Relaxed surfaces of ZnSnAs2 (I-42d)

Miller indices refer to the conventional cell with roughly a = 5.8 Å, c = 11.7 Å. A slab's termination, or an adsorbate's site, needn't be the most stable one. Unless it was free, the lattice is the bulk crystal's, which may come from another functional.

A (110) slab with H added as an adsorbate (As8HSn4Zn4, net moment 1 μB), relaxed in RPBE with the first 8 atoms held:
17
Lattice="7.3704 0 0 -2.4753 6.9423 0 0 0 20.8367" pbc="T T F"
As 2.379 6.058 5.695
As 0.025 2.648 5.787
Sn 7.118 0.091 6.474
Zn 2.225 3.717 6.475
Zn 1.416 6.839 7.912
As 3.684 2.438 8.027
Sn -1.17 3.383 8.067
As -1.022 6.072 8.253
As 2.569 6.081 10.1
As 0.023 2.452 10.306
Sn 2.565 3.386 10.305
Zn -2.419 6.88 10.256
Zn 5.83 3.493 11.938
As -1.089 5.921 12.18
Sn 1.409 6.915 12.391
As 3.637 2.662 12.659
H -1.751 6.452 13.453

A (110) slab with H added as an adsorbate (As8HSn4Zn4, net moment 1 μB), relaxed in RPBE with the first 8 atoms held:
17
Lattice="7.3704 0 0 -2.4753 6.9423 0 0 0 20.8367" pbc="T T F"
As 2.379 6.058 5.695
As 0.025 2.648 5.787
Sn 7.118 0.091 6.474
Zn 2.225 3.717 6.475
Zn 1.416 6.839 7.912
As 3.684 2.438 8.027
Sn -1.17 3.383 8.067
As -1.022 6.072 8.253
As 2.561 6.103 10.126
Sn 2.476 3.431 10.191
As 0.004 2.41 10.314
Zn -2.317 6.756 10.413
Zn -1.26 3.869 11.88
As 3.986 2.45 12.204
Sn 1.166 6.669 12.397
As -1.425 6.13 12.681
H 3.162 2.984 13.381

A (110) slab with H added as an adsorbate (As8HSn4Zn4), relaxed in RPBE with the first 8 atoms held:
17
Lattice="7.3704 0 0 -2.4753 6.9423 0 0 0 20.8367" pbc="T T F"
As 2.379 6.058 5.695
As 0.025 2.648 5.787
Sn 7.118 0.091 6.474
Zn 2.225 3.717 6.475
Zn 1.416 6.839 7.912
As 3.684 2.438 8.027
Sn -1.17 3.383 8.067
As -1.022 6.072 8.253
As 2.582 6.062 10.037
As 0.015 2.425 10.292
Sn 2.564 3.377 10.306
Zn -2.38 6.788 10.369
Zn 5.836 3.526 11.908
Sn 1.26 6.89 12.217
As -1.212 5.938 12.351
As 3.643 2.607 12.618
H 2.153 6.291 13.594

A (110) slab with H added as an adsorbate (As8HSn4Zn4, net moment 0.9 μB), relaxed in RPBE with the first 8 atoms held:
17
Lattice="7.3704 0 0 -2.4753 6.9423 0 0 0 20.8367" pbc="T T F"
As 2.379 6.058 5.695
As 0.025 2.648 5.787
Sn 7.118 0.091 6.474
Zn 2.225 3.717 6.475
Zn 1.416 6.839 7.912
As 3.684 2.438 8.027
Sn -1.17 3.383 8.067
As -1.022 6.072 8.253
As 2.592 6.076 10.043
As 0.037 2.45 10.297
Sn 2.581 3.392 10.305
Zn -2.392 6.849 10.329
Zn 5.866 3.506 11.936
Sn 1.31 6.932 12.231
As -1.15 5.935 12.257
As 3.66 2.638 12.635
H 2.159 6.304 13.622

A (110) slab with H added as an adsorbate (As8HSn4Zn4, net moment 1 μB), relaxed in RPBE with the first 8 atoms held:
17
Lattice="7.3704 0 0 -2.4753 6.9423 0 0 0 20.8367" pbc="T T F"
As 2.379 6.058 5.695
As 0.025 2.648 5.787
Sn 7.118 0.091 6.474
Zn 2.225 3.717 6.475
Zn 1.416 6.839 7.912
As 3.684 2.438 8.027
Sn -1.17 3.383 8.067
As -1.022 6.072 8.253
As 2.589 6.14 10.102
As 0.101 2.362 10.217
Sn 2.574 3.46 10.286
Zn -2.309 6.731 10.383
Zn 5.771 3.098 11.754
Sn 3.744 0.013 12.352
H -0.906 4.782 12.486
As 3.589 2.703 12.656
As -1.312 6.295 12.662
